Relaxed structures from a DFT study of interstitial H in amorphous In-Zn oxide (In:Zn = 1:2)

They can include metastable forms and reference structures, such as a clean host or a free molecule. Learned potentials proposed many of the starting structures, and made any amorphous part.

A periodic cell (HIn24O84Zn48, charge -1), relaxed in HSE06:
157
Lattice="12.6061 0 0 0 12.6061 0 0 0 12.6061" pbc="T T T"
O 4.62 4.462 0.047
Zn 4.888 8.261 0.23
O 12.591 8.372 0.227
Zn 4.185 12.479 0.249
In 8.086 9.959 0.422
Zn 1.202 11.842 0.417
O 9.541 5.013 0.52
Zn 11.761 6.627 0.54
O 10.221 10.288 0.511
O 12.493 4.884 0.828
Zn 8.081 3.803 0.903
In 11.867 1.573 0.957
O 4.208 1.751 1.097
O 6.114 9.503 1.082
Zn 2.506 2.716 1.152
O 6.91 5.511 1.177
Zn 8.749 0.639 1.539
In 8.642 6.711 1.529
O 1.232 1.233 1.631
O 1.835 7.101 1.751
O 7.586 2.21 1.856
O 0.762 10.669 1.867
In 4.96 5.051 2
Zn 0.676 8.71 2.041
Zn 11.344 10.976 2.033
O 7.88 11.468 1.954
O 10.66 0.198 2.123
Zn 1.302 5.243 2.118
O 4.769 7.181 2.067
O 4.112 11.856 2.112
O 10.809 2.817 2.182
O 10.724 6.906 2.212
Zn 5.916 11.161 2.236
O 2.879 4.184 2.447
In 10.769 4.771 2.65
O 8.158 8.333 2.816
Zn 2.493 11.062 2.797
Zn 4.41 1.082 2.909
H 8.927 5.214 3.082
Zn 3.129 7.525 3.115
In 6.148 8.341 3.144
Zn 8.678 10.216 3.366
Zn 1.343 1.082 3.577
Zn 10.715 1.515 3.625
O 10.686 9.982 3.593
O 5.349 3.916 3.664
O 0.065 4.956 3.656
Zn 11.005 8.044 3.716
O 3.023 9.402 3.677
In 6.961 2.449 3.814
O 0.398 8.251 3.994
O 6.038 10.287 3.97
O 3.094 1.753 4.247
O 5.755 0.796 4.275
O 8.975 1.621 4.45
O 1.444 11.767 4.411
O 12.407 1.7 4.586
In 3.324 3.948 4.603
O 2.802 6.178 4.562
Zn 0.832 6.462 4.684
O 10.38 4.39 5.073
O 5.348 7.839 5.054
In 1.4 9.735 5.114
Zn 4.396 9.688 5.099
O 8.712 10.76 5.23
Zn 6.268 11.739 5.285
In 12.374 3.705 5.429
Zn 9.11 0.085 5.554
O 10.57 7.853 5.65
O 7.247 3.292 5.694
Zn 0.153 0.01 5.784
Zn 9.227 3.081 5.837
Zn 9.665 6.049 5.822
In 10.614 10.083 5.772
In 3.716 0.705 5.953
O 1.762 3.612 6.069
O 4.424 11.382 6.133
In 3.8 6.864 6.276
O 4.351 4.63 6.411
O 0.192 5.808 6.409
O 7.871 6.455 6.449
O 2.81 8.841 6.377
O 10.899 12.492 6.354
In 6.392 5.018 6.494
O 12.546 10.243 6.546
Zn 6.68 8.037 6.667
O 7.449 12.525 6.658
O 1.809 0.468 6.867
Zn 11.619 7.123 7.197
O 6.457 9.812 7.215
Zn 8.1 10.705 7.19
O 4.837 1.67 7.423
In 6.995 1.783 7.392
O 11.934 2.763 7.438
O 9.075 2.341 7.613
O 5.49 6.793 7.609
Zn 1.208 2.154 7.694
O 10.224 5.826 7.812
O 9.911 10.181 7.833
Zn 10.63 1.162 7.866
In 1.468 5.027 7.85
Zn 4.799 10.415 7.927
O 2.704 6.657 8.124
O 6.516 3.804 8.23
Zn 2.061 8.592 8.193
In 4.418 3.556 8.465
Zn 10.965 4.141 8.505
Zn 8.605 6.566 8.499
Zn 2.202 12.116 8.524
O 0.062 8.03 8.572
In 12.011 10.045 8.626
O 2.367 3.406 8.745
O 3.897 9.004 9.132
O 8.042 8.242 9.196
O 1.434 10.411 9.157
O 4.065 11.722 9.208
O 12.585 4.883 9.444
In 4.571 7.065 9.447
O 1.376 0.993 9.473
O 7.105 1.328 9.536
Zn 9.079 9.733 9.6
O 10.763 0.483 9.742
Zn 5.187 0.597 9.718
In 7.793 3.482 9.784
O 4.497 5.09 9.962
O 9.834 3.689 10.104
Zn 12.604 6.793 10.06
O 7.964 5.656 10.231
O 4.41 2.279 10.298
Zn 2.499 2.193 10.403
O 10.923 9.955 10.39
Zn 12.523 0.844 10.57
In 3.089 10.298 10.607
Zn 10.126 2.013 10.94
Zn 7.56 7.565 10.903
Zn 7.562 0.159 11.079
O 8.286 10.91 11.064
Zn 9.678 5.396 11.228
O 1.61 6.131 11.227
O 11.071 6.758 11.251
O 5.677 7.262 11.314
Zn 3.194 4.921 11.372
In 0.296 4.316 11.483
In 10.337 11.688 11.498
O 11.92 2.474 11.66
O 7.104 3.48 11.744
O 5.753 0.324 11.791
Zn 6.195 5.377 11.783
O 2.091 3.318 11.912
O 2.68 11.884 11.866
Zn 10.84 8.721 11.969
O 9.161 0.798 12.132
O 3.226 8.857 12.071
In 5.387 2.448 12.162
O 12.171 12.454 12.214
Zn 1.814 7.63 12.437
O 8.68 8.03 12.425

A periodic cell (HIn24O84Zn48, charge -1), relaxed in r2SCAN:
157
Lattice="12.6061 0 0 0 12.6061 0 0 0 12.6061" pbc="T T T"
O 4.786 4.563 0.029
Zn 4.875 8.3 0.214
Zn 4.213 12.486 0.19
O 12.51 8.289 0.299
In 8.043 10.005 0.441
Zn 1.235 11.905 0.443
O 9.556 5.109 0.511
Zn 11.607 6.587 0.53
O 10.21 10.282 0.511
Zn 8.121 3.848 0.923
O 12.487 4.908 0.854
In 11.842 1.55 0.955
O 4.15 1.778 0.98
Zn 2.477 2.717 1.139
O 6.039 9.623 1.088
Zn 8.732 0.683 1.51
In 8.598 6.814 1.479
O 1.214 1.234 1.63
O 1.882 7.135 1.726
O 7.618 2.256 1.833
O 7.148 5.388 1.806
O 0.733 10.649 1.814
In 5.065 5.06 2.024
O 4.825 7.21 2.009
Zn 0.688 8.704 2.049
Zn 11.352 10.959 2.011
O 7.92 11.514 1.959
O 3.997 11.858 2.045
O 10.653 0.175 2.12
Zn 1.396 5.287 2.057
O 10.675 2.777 2.155
Zn 5.92 11.397 2.295
O 2.915 4.191 2.387
O 10.585 6.753 2.369
In 10.999 4.695 2.584
O 8.161 8.478 2.718
H 6.013 0.648 2.788
Zn 4.424 1.105 2.792
Zn 2.445 11.066 2.763
Zn 3.196 7.533 3.083
In 6.13 8.498 3.091
Zn 8.714 10.321 3.364
Zn 1.372 1.053 3.583
Zn 10.681 1.454 3.642
O 5.27 3.775 3.64
O 0.215 4.901 3.644
O 3.007 9.405 3.646
O 10.705 9.975 3.586
Zn 10.996 8.04 3.73
In 6.871 2.32 3.823
O 0.379 8.216 3.969
O 6.007 10.431 3.995
O 3.168 1.679 4.179
O 1.368 11.754 4.367
O 8.957 1.575 4.495
O 12.399 1.711 4.542
O 2.836 6.175 4.512
In 3.318 3.92 4.567
Zn 0.879 6.459 4.67
O 10.347 4.463 4.861
O 5.34 7.904 5
In 1.385 9.729 5.086
Zn 4.36 9.743 5.074
O 5.929 1.001 5.266
O 8.697 10.75 5.254
In 12.379 3.698 5.416
O 7.329 3.459 5.555
Zn 6.365 11.61 5.574
Zn 9.098 0.072 5.651
O 10.578 7.867 5.658
Zn 0.17 0.011 5.798
Zn 9.237 3.142 5.773
Zn 9.672 6.068 5.778
In 10.627 10.1 5.766
In 3.837 0.741 5.982
O 1.784 3.586 6.062
In 3.806 6.874 6.245
O 4.354 11.339 6.204
O 2.775 8.803 6.346
O 4.345 4.643 6.406
O 0.182 5.802 6.376
O 7.887 6.534 6.401
O 10.923 12.514 6.391
In 6.4 5.066 6.459
O 12.568 10.27 6.531
Zn 6.676 8.093 6.583
O 1.842 0.503 6.825
O 7.654 12.431 6.971
O 6.46 9.883 7.114
In 6.895 1.76 7.179
Zn 11.624 7.14 7.19
O 11.936 2.796 7.404
Zn 8.19 10.608 7.352
O 9.043 2.449 7.59
O 5.506 6.851 7.58
O 4.741 1.62 7.681
Zn 1.244 2.174 7.684
In 1.469 5.047 7.844
O 10.211 5.824 7.755
Zn 10.584 1.214 7.861
O 9.991 10.093 7.855
Zn 4.802 10.437 7.945
O 2.716 6.678 8.133
O 6.503 3.792 8.153
Zn 2.056 8.624 8.167
Zn 8.585 6.602 8.422
In 4.416 3.59 8.49
Zn 10.965 4.162 8.479
Zn 2.259 12.155 8.477
O 0.075 8.04 8.561
In 12.043 10.082 8.622
O 2.358 3.448 8.789
O 8.035 8.291 9.134
O 3.89 9.06 9.098
O 1.458 10.451 9.121
O 4.086 11.753 9.239
O 12.564 4.926 9.42
In 4.54 7.132 9.416
O 1.409 1.024 9.457
O 7.119 1.336 9.489
Zn 5.176 0.711 9.608
In 7.877 3.362 9.626
O 10.77 0.533 9.726
Zn 9.14 9.698 9.656
O 4.535 5.145 9.983
O 9.879 3.728 10.102
O 7.918 5.674 10.129
Zn 12.586 6.821 10.054
Zn 2.543 2.182 10.444
O 4.446 2.36 10.381
O 10.967 9.965 10.414
Zn 12.547 0.856 10.547
In 3.086 10.352 10.607
Zn 7.531 7.607 10.837
Zn 7.566 0.152 10.995
Zn 10.135 2.05 10.96
O 8.302 10.914 11.046
Zn 9.607 5.418 11.172
O 1.612 6.134 11.229
O 11.022 6.774 11.216
Zn 6.125 5.283 11.302
O 5.677 7.298 11.29
In 0.3 4.336 11.456
Zn 3.237 4.939 11.451
In 10.34 11.71 11.499
O 11.935 2.494 11.667
O 7.2 3.555 11.678
O 5.821 0.332 11.823
O 2.656 11.965 11.829
O 2.103 3.369 11.916
Zn 10.823 8.737 11.974
O 3.197 8.858 12.035
O 9.166 0.821 12.114
In 5.524 2.452 12.209
O 12.188 12.464 12.193
Zn 1.775 7.648 12.421
O 8.638 8.072 12.366

A periodic cell (HIn24O84Zn48, charge -1), relaxed in HSE06:
157
Lattice="12.6061 0 0 0 12.6061 0 0 0 12.6061" pbc="T T T"
O 4.78 4.566 0.025
Zn 4.88 8.303 0.2
Zn 4.196 12.492 0.186
O 12.509 8.276 0.316
In 8.052 10.014 0.426
Zn 1.215 11.868 0.409
O 9.542 5.113 0.514
Zn 11.579 6.581 0.53
O 10.214 10.295 0.497
Zn 8.095 3.85 0.921
O 12.492 4.921 0.858
In 11.864 1.55 0.964
O 4.154 1.784 0.966
Zn 2.482 2.725 1.134
O 6.061 9.605 1.086
Zn 8.741 0.673 1.524
In 8.588 6.807 1.49
O 1.22 1.251 1.64
O 1.894 7.147 1.736
O 7.133 5.394 1.793
O 0.736 10.65 1.812
O 7.667 2.263 1.879
In 5.064 5.058 2.015
O 4.83 7.203 2.014
Zn 11.344 10.965 2.021
O 7.931 11.491 1.955
O 4.004 11.863 2.043
O 10.671 0.19 2.12
Zn 1.397 5.305 2.072
Zn 0.697 8.706 2.061
O 10.725 2.792 2.157
Zn 5.925 11.381 2.298
O 2.914 4.199 2.389
O 10.571 6.735 2.377
In 11.017 4.699 2.595
H 6.031 0.669 2.782
Zn 4.425 1.115 2.784
O 8.151 8.426 2.772
Zn 2.447 11.072 2.769
Zn 3.207 7.535 3.095
In 6.128 8.488 3.083
Zn 8.701 10.283 3.375
Zn 1.377 1.068 3.592
Zn 10.687 1.477 3.637
O 5.266 3.767 3.617
O 2.998 9.411 3.649
O 10.701 9.961 3.584
O 0.213 4.914 3.655
Zn 10.997 8.028 3.733
In 6.876 2.322 3.83
O 0.38 8.216 3.98
O 6.019 10.414 3.992
O 3.18 1.68 4.191
O 1.356 11.747 4.371
O 8.972 1.565 4.507
O 2.841 6.173 4.52
O 12.405 1.725 4.553
In 3.328 3.922 4.562
Zn 0.887 6.46 4.689
O 10.359 4.458 4.874
O 5.326 7.899 4.985
In 1.381 9.73 5.085
Zn 4.361 9.742 5.066
O 5.932 1.01 5.262
O 8.724 10.744 5.261
In 12.384 3.707 5.42
O 7.325 3.46 5.551
Zn 6.355 11.62 5.569
Zn 9.123 0.065 5.668
O 10.576 7.854 5.66
Zn 0.174 0.028 5.793
Zn 9.233 3.131 5.766
Zn 9.666 6.061 5.794
In 10.63 10.071 5.765
In 3.85 0.743 5.983
O 1.787 3.606 6.043
In 3.805 6.87 6.241
O 4.361 11.344 6.192
O 2.764 8.794 6.333
O 4.361 4.64 6.392
O 0.184 5.8 6.392
O 7.875 6.516 6.413
O 10.943 12.517 6.416
In 6.403 5.053 6.464
O 12.556 10.227 6.526
Zn 6.654 8.08 6.558
O 1.86 0.509 6.823
O 7.648 12.429 6.956
O 6.461 9.867 7.116
In 6.904 1.754 7.176
Zn 11.62 7.133 7.198
Zn 8.189 10.604 7.324
O 11.941 2.816 7.404
O 9.031 2.441 7.586
O 5.492 6.844 7.57
O 4.757 1.627 7.667
Zn 1.249 2.178 7.666
In 1.463 5.048 7.846
O 10.206 5.83 7.771
Zn 10.582 1.225 7.869
O 9.996 10.091 7.852
Zn 4.804 10.432 7.939
O 2.715 6.665 8.115
O 6.505 3.792 8.155
Zn 2.053 8.614 8.154
Zn 8.57 6.603 8.432
In 4.423 3.59 8.472
Zn 10.968 4.171 8.495
Zn 2.248 12.163 8.488
O 0.072 8.033 8.574
In 12.044 10.064 8.612
O 2.371 3.454 8.754
O 3.879 9.046 9.088
O 1.448 10.451 9.114
O 8.058 8.293 9.161
O 4.082 11.743 9.232
O 12.576 4.915 9.442
In 4.541 7.128 9.398
O 1.397 1.036 9.456
O 7.12 1.336 9.482
Zn 5.173 0.708 9.601
In 7.863 3.353 9.629
O 10.76 0.554 9.743
Zn 9.155 9.711 9.658
O 4.524 5.147 9.964
O 9.853 3.723 10.103
O 7.902 5.671 10.14
Zn 12.577 6.811 10.069
Zn 2.532 2.214 10.413
O 4.435 2.366 10.352
O 10.984 9.996 10.408
Zn 12.534 0.877 10.545
In 3.08 10.337 10.585
Zn 7.528 7.61 10.851
Zn 7.561 0.164 11.008
Zn 10.139 2.059 10.982
O 8.309 10.923 11.051
Zn 9.592 5.418 11.18
O 1.604 6.137 11.241
O 11.005 6.79 11.222
Zn 6.112 5.283 11.285
O 5.664 7.299 11.264
Zn 3.235 4.949 11.44
In 0.308 4.341 11.478
In 10.337 11.726 11.5
O 11.936 2.509 11.688
O 7.177 3.536 11.672
O 5.798 0.347 11.797
O 2.658 11.921 11.826
O 2.103 3.376 11.905
Zn 10.866 8.77 11.968
O 3.199 8.854 12.013
O 9.16 0.819 12.12
In 5.489 2.458 12.172
O 12.182 12.479 12.19
Zn 1.778 7.651 12.434
O 8.608 8.073 12.4

A periodic cell (HIn24O84Zn48, charge -1), relaxed in r2SCAN:
157
Lattice="12.6061 0 0 0 12.6061 0 0 0 12.6061" pbc="T T T"
O 4.792 4.547 0.096
Zn 4.88 8.332 0.218
Zn 4.242 12.485 0.179
O 12.519 8.272 0.391
O 9.61 5.155 0.53
In 8.108 9.948 0.533
Zn 1.199 11.931 0.513
Zn 11.602 6.589 0.59
O 10.251 10.238 0.615
In 11.797 1.597 0.894
Zn 8.215 3.873 0.903
O 12.507 4.908 0.895
O 4.175 1.774 0.955
Zn 2.493 2.737 1.129
O 6.063 9.613 1.101
Zn 8.7 0.634 1.377
In 8.614 6.814 1.533
O 1.173 1.296 1.614
O 7.517 2.233 1.592
O 1.886 7.144 1.818
O 7.205 5.34 1.914
O 0.743 10.684 1.928
O 4.812 7.198 1.997
O 7.928 11.514 2.005
O 4.036 11.883 2.032
O 10.641 0.201 2.074
O 10.621 2.823 2.108
In 5.077 5.079 2.073
Zn 1.408 5.292 2.099
Zn 0.674 8.718 2.111
Zn 11.309 10.962 2.108
Zn 5.946 11.417 2.289
O 2.922 4.186 2.412
O 10.585 6.777 2.459
In 11.014 4.713 2.626
O 8.154 8.511 2.727
Zn 4.254 1.183 2.797
Zn 2.544 10.98 2.753
In 6.108 8.481 3.081
Zn 3.223 7.54 3.15
O 5.965 0.668 3.503
Zn 1.24 1.136 3.54
Zn 8.632 10.339 3.488
Zn 10.684 1.473 3.57
In 6.987 2.465 3.636
O 5.271 3.779 3.67
O 0.225 4.858 3.691
O 10.623 10.068 3.738
Zn 10.947 8.133 3.797
O 3.06 9.401 3.767
O 0.349 8.234 4.022
O 5.936 10.387 3.997
O 3.015 1.73 4.207
O 8.944 1.661 4.34
O 1.546 11.811 4.437
O 12.322 1.675 4.599
In 3.263 3.909 4.591
O 2.786 6.168 4.561
Zn 0.831 6.458 4.692
O 10.326 4.471 4.873
O 5.369 7.704 4.938
Zn 5.728 12.097 5.022
In 1.379 9.706 5.137
Zn 4.518 9.616 5.291
Zn 8.954 0.094 5.442
O 8.568 10.722 5.416
In 12.35 3.692 5.476
In 3.248 0.037 5.602
O 7.235 3.32 5.577
Zn 9.211 3.124 5.712
O 10.564 7.89 5.721
Zn 9.693 6.091 5.8
Zn -0.001 12.53 5.854
In 10.495 10.126 5.985
O 1.752 3.59 6.124
O 7.109 0.195 6.204
In 3.81 6.852 6.262
O 10.707 12.496 6.314
O 4.346 4.618 6.401
In 6.395 5.062 6.372
O 0.158 5.803 6.409
O 7.879 6.519 6.362
O 2.858 8.883 6.396
H 4.63 2.258 6.47
O 12.556 10.4 6.511
Zn 6.668 8.071 6.639
O 5.839 9.798 6.805
O 1.636 0.426 6.9
Zn 7.396 10.999 6.978
Zn 11.622 7.166 7.242
O 4.797 1.854 7.333
In 7.029 1.866 7.379
O 11.941 2.788 7.443
O 9.102 2.396 7.502
O 5.504 6.796 7.584
Zn 1.29 2.198 7.704
Zn 10.623 1.184 7.831
O 10.202 5.841 7.787
In 1.486 5.078 7.866
O 10.103 9.988 8.034
O 6.557 3.907 8.176
O 2.761 6.704 8.159
Zn 2.169 8.668 8.222
Zn 8.588 6.662 8.415
Zn 10.989 4.181 8.504
In 4.473 3.677 8.557
O 0.167 8.024 8.554
Zn 5.3 10.389 8.595
Zn 2.26 12.167 8.552
In 12.068 10.039 8.725
O 2.423 3.481 8.803
O 7.061 11.252 8.872
O 7.774 8.29 8.994
O 1.527 10.419 9.126
O 3.995 9.067 9.302
Zn 8.601 10.029 9.278
O 4.07 11.806 9.276
O 12.599 4.945 9.433
In 4.635 7.13 9.443
O 1.465 1.071 9.497
O 7.143 1.468 9.505
O 10.824 0.519 9.668
In 7.853 3.545 9.735
Zn 5.234 0.608 9.854
O 9.883 3.73 10.101
O 4.572 5.172 10.069
Zn 0.055 6.852 10.074
O 8 5.753 10.166
O 4.535 2.354 10.358
Zn 12.565 0.862 10.538
Zn 2.611 2.228 10.461
O 11.327 10.018 10.618
In 3.017 10.355 10.697
Zn 7.592 12.518 10.722
Zn 7.61 7.698 10.814
Zn 10.127 1.993 10.868
Zn 9.679 5.463 11.181
O 11.115 6.759 11.246
O 8.411 10.782 11.158
O 1.643 6.154 11.281
O 5.744 7.329 11.339
Zn 6.122 5.375 11.449
In 0.305 4.364 11.479
Zn 3.254 4.973 11.524
In 10.394 11.625 11.523
O 11.918 2.531 11.617
O 7.197 3.681 11.726
O 5.886 0.304 11.792
O 2.118 3.392 11.923
O 2.635 11.987 11.891
O 9.172 0.753 12.014
Zn 10.87 8.742 11.977
O 3.159 8.913 12.175
O 12.204 12.514 12.203
In 5.65 2.432 12.284
O 8.673 8.021 12.393
Zn 1.772 7.648 12.507

A periodic cell (HIn24O84Zn48, charge -1), relaxed in HSE06:
157
Lattice="12.6061 0 0 0 12.6061 0 0 0 12.6061" pbc="T T T"
O 4.777 4.554 0.087
Zn 4.883 8.334 0.216
Zn 4.226 12.491 0.176
O 12.52 8.254 0.409
O 9.597 5.165 0.538
In 8.117 9.958 0.523
Zn 1.184 11.91 0.487
Zn 11.568 6.583 0.584
O 10.256 10.247 0.605
In 11.816 1.6 0.9
O 4.179 1.782 0.943
Zn 8.184 3.885 0.902
O 12.511 4.924 0.892
Zn 2.498 2.745 1.12
O 6.082 9.601 1.104
Zn 8.718 0.632 1.4
O 1.177 1.31 1.613
In 8.603 6.815 1.551
O 7.59 2.243 1.652
O 1.899 7.152 1.827
O 7.186 5.355 1.894
O 0.752 10.682 1.922
O 4.819 7.191 2.007
O 7.942 11.493 2.005
O 4.048 11.888 2.028
O 10.661 0.215 2.076
O 10.684 2.838 2.119
In 5.077 5.073 2.061
Zn 1.406 5.307 2.109
Zn 0.686 8.717 2.121
Zn 11.304 10.968 2.115
Zn 5.957 11.406 2.298
O 2.919 4.192 2.411
O 10.569 6.766 2.47
In 11.027 4.724 2.636
Zn 4.277 1.189 2.791
O 8.141 8.469 2.786
Zn 2.553 10.984 2.755
In 6.103 8.481 3.078
Zn 3.233 7.534 3.163
O 5.98 0.672 3.505
Zn 1.244 1.162 3.538
Zn 8.628 10.306 3.501
Zn 10.692 1.493 3.571
In 6.996 2.46 3.647
O 5.269 3.761 3.639
O 0.221 4.87 3.698
O 10.623 10.061 3.742
Zn 10.947 8.128 3.811
O 3.045 9.402 3.768
O 0.35 8.229 4.032
O 5.933 10.377 3.998
O 3.024 1.73 4.199
O 8.957 1.654 4.354
O 1.535 11.803 4.435
O 12.332 1.689 4.605
In 3.277 3.907 4.581
O 2.793 6.16 4.569
Zn 0.841 6.455 4.71
O 10.337 4.475 4.885
O 5.349 7.703 4.927
Zn 5.739 12.105 5.021
In 1.374 9.701 5.133
Zn 4.506 9.613 5.286
O 8.582 10.723 5.427
Zn 8.964 0.094 5.461
In 12.357 3.699 5.474
In 3.233 0.028 5.576
O 7.235 3.324 5.572
Zn 9.213 3.122 5.702
O 10.561 7.891 5.732
Zn 9.689 6.093 5.817
Zn 0.008 12.524 5.844
In 10.498 10.124 5.992
O 1.757 3.606 6.101
O 7.117 0.2 6.216
In 3.809 6.842 6.26
O 10.724 12.494 6.324
O 4.367 4.615 6.384
In 6.404 5.05 6.385
O 0.157 5.8 6.423
O 7.867 6.506 6.368
O 2.84 8.863 6.383
H 4.657 2.23 6.465
O 12.554 10.378 6.504
Zn 6.64 8.057 6.593
O 5.838 9.795 6.795
O 1.649 0.418 6.893
Zn 7.386 11.001 6.978
O 4.835 1.864 7.337
Zn 11.617 7.16 7.252
In 7.05 1.87 7.384
O 11.948 2.809 7.435
O 9.105 2.396 7.493
O 5.495 6.793 7.577
Zn 1.291 2.194 7.677
Zn 10.626 1.191 7.83
O 10.193 5.847 7.802
In 1.476 5.072 7.866
O 10.118 9.995 8.036
O 2.759 6.682 8.142
O 6.566 3.908 8.182
Zn 2.166 8.654 8.212
Zn 8.569 6.661 8.428
In 4.478 3.68 8.532
Zn 10.986 4.187 8.515
O 0.162 8.016 8.568
Zn 5.299 10.375 8.588
Zn 2.25 12.165 8.559
In 12.072 10.022 8.722
O 2.433 3.481 8.763
O 7.055 11.245 8.874
O 7.798 8.291 9.033
O 1.521 10.409 9.122
O 3.986 9.048 9.291
Zn 8.602 10.038 9.284
O 4.062 11.787 9.273
In 4.633 7.123 9.428
O 1.45 1.075 9.487
O 7.15 1.477 9.501
O 0 4.932 9.452
O 10.816 0.543 9.674
Zn 5.239 0.592 9.828
In 7.839 3.543 9.75
O 4.562 5.168 10.046
O 9.858 3.733 10.106
Zn 0.04 6.837 10.086
O 7.973 5.742 10.185
O 4.521 2.346 10.315
Zn 2.597 2.25 10.421
Zn 12.553 0.879 10.534
O 11.347 10.062 10.613
In 3.013 10.336 10.678
Zn 7.595 7.695 10.838
Zn 7.598 12.546 10.76
Zn 10.132 2.002 10.881
Zn 9.662 5.47 11.193
O 11.087 6.789 11.246
O 8.42 10.8 11.167
O 1.631 6.154 11.29
O 5.719 7.326 11.321
Zn 6.109 5.376 11.437
In 0.313 4.363 11.497
Zn 3.246 4.983 11.504
In 10.394 11.641 11.528
O 11.918 2.545 11.634
O 7.166 3.657 11.728
O 5.865 0.326 11.773
O 2.121 3.393 11.905
O 2.638 11.946 11.887
O 9.173 0.754 12.022
Zn 10.925 8.781 11.972
O 3.164 8.903 12.15
In 5.583 2.446 12.217
O 12.197 12.531 12.202
O 8.628 8.022 12.434
Zn 1.775 7.647 12.519

A periodic cell (In24O84Zn48), relaxed in r2SCAN:
156
Lattice="12.6061 0 0 0 12.6061 0 0 0 12.6061" pbc="T T T"
Zn 4.23 12.516 0.088
Zn 4.904 8.228 0.163
O 12.601 8.44 0.294
O 9.593 4.973 0.579
Zn 11.788 6.718 0.59
In 8.168 9.905 0.561
O 10.289 10.228 0.649
Zn 1.271 11.952 0.613
In 11.701 1.444 0.928
O 4.218 1.795 0.949
Zn 8.101 3.75 0.907
O 12.528 4.962 0.854
Zn 2.476 2.691 1.147
O 6.137 9.464 1.058
In 8.673 6.728 1.474
Zn 8.77 0.616 1.622
O 1.177 1.226 1.632
O 7.505 2.138 1.822
O 7.194 5.325 1.842
O 1.857 7.163 1.764
O 4.808 7.139 1.945
In 5.086 5.013 1.955
O 4.223 11.929 1.955
Zn 1.421 5.296 2.075
Zn 0.767 8.791 2.082
O 0.881 10.749 2.113
Zn 11.405 10.918 2.129
Zn 5.94 11.153 2.098
O 7.893 11.478 2.091
O 10.695 0.096 2.327
O 10.765 2.737 2.26
O 2.97 4.242 2.312
O 10.668 6.771 2.354
In 11.045 4.684 2.495
O 8.209 8.428 2.703
Zn 4.356 1.185 2.764
Zn 2.804 11.007 2.792
Zn 3.225 7.497 3.078
In 6.177 8.305 3.05
Zn 8.74 10.236 3.442
Zn 1.311 0.999 3.562
Zn 10.727 1.452 3.735
O 5.292 3.865 3.667
O 0.223 4.898 3.66
O 3.186 9.342 3.713
O 10.685 9.958 3.697
In 6.902 2.47 3.784
Zn 11.074 8.035 3.755
O 5.923 10.296 3.899
O 2.995 1.94 4.035
O 0.456 8.305 4.024
O 5.518 0.841 4.293
O 8.933 1.625 4.463
In 3.29 4.023 4.542
O 2.8 6.201 4.541
O 2.26 11.915 4.511
O 12.431 1.563 4.686
Zn 0.835 6.499 4.678
O 10.348 4.413 4.924
O 5.456 7.636 4.931
Zn 6.427 11.826 4.863
In 1.541 9.846 5.074
Zn 4.588 9.51 5.231
In 12.38 3.69 5.432
O 8.636 10.707 5.36
Zn 9.099 0.086 5.594
O 7.24 3.35 5.644
In 3.516 0.828 5.717
O 10.627 7.829 5.667
Zn 9.216 3.122 5.819
Zn 9.722 6.045 5.814
In 10.606 10.05 5.867
Zn 0.023 0.027 6.04
O 1.776 3.598 6.092
In 3.82 6.868 6.256
O 0.035 10.555 6.35
O 7.271 0.043 6.367
O 4.334 4.667 6.408
O 0.178 5.813 6.385
O 7.919 6.503 6.418
O 2.928 8.934 6.385
In 6.392 5.088 6.462
O 10.753 12.573 6.533
Zn 6.717 8.07 6.605
O 5.923 9.85 6.708
O 1.763 0.51 6.888
Zn 7.653 10.843 7.119
Zn 11.643 7.151 7.24
O 4.682 1.609 7.302
In 6.86 1.833 7.262
O 11.905 2.794 7.435
O 5.515 6.866 7.587
O 8.99 2.462 7.653
Zn 1.181 2.192 7.765
In 1.486 5.072 7.834
O 10.245 5.825 7.798
O 10.129 9.988 7.874
Zn 10.531 1.251 8
O 2.725 6.724 8.115
O 6.47 3.824 8.193
Zn 2.144 8.684 8.188
In 4.378 3.564 8.411
Zn 11.026 4.192 8.53
Zn 8.639 6.602 8.461
Zn 5.31 10.285 8.53
Zn 2.237 12.144 8.506
O 0.136 8.057 8.567
In 12.014 10.058 8.732
O 2.344 3.452 8.792
O 7.131 10.957 8.949
O 7.965 8.256 9.069
O 1.446 10.429 9.133
O 4.048 11.714 9.173
O 3.951 9.035 9.269
O 7.04 1.331 9.374
O 0.018 4.954 9.442
In 4.562 7.081 9.43
O 1.396 1.012 9.489
Zn 8.886 9.907 9.472
Zn 5.082 0.665 9.559
In 7.939 3.353 9.606
O 10.742 0.554 9.824
O 4.548 5.097 9.948
O 9.934 3.732 10.13
Zn 0.048 6.843 10.079
O 7.981 5.648 10.189
O 4.422 2.327 10.26
O 10.832 9.98 10.449
Zn 2.507 2.212 10.453
Zn 7.274 12.267 10.452
Zn 12.565 0.796 10.624
In 3.028 10.357 10.669
Zn 7.591 7.629 10.828
Zn 10.191 2.095 11.043
Zn 6.198 5.248 11.239
Zn 9.681 5.405 11.243
O 1.683 6.161 11.254
O 11.123 6.741 11.297
O 5.728 7.255 11.271
O 8.366 10.947 11.318
In 0.345 4.346 11.481
Zn 3.295 4.941 11.453
O 5.788 0.276 11.635
O 7.276 3.456 11.648
In 10.336 11.707 11.61
O 12.05 2.483 11.688
O 2.166 3.391 11.934
O 2.614 11.972 11.877
Zn 10.84 8.744 11.954
In 5.564 2.393 12.084
O 3.218 8.943 12.17
O 12.257 12.353 12.238
Zn 1.833 7.669 12.449
O 8.714 7.99 12.373
O 9.655 0.958 12.487
O 4.888 4.505 12.563
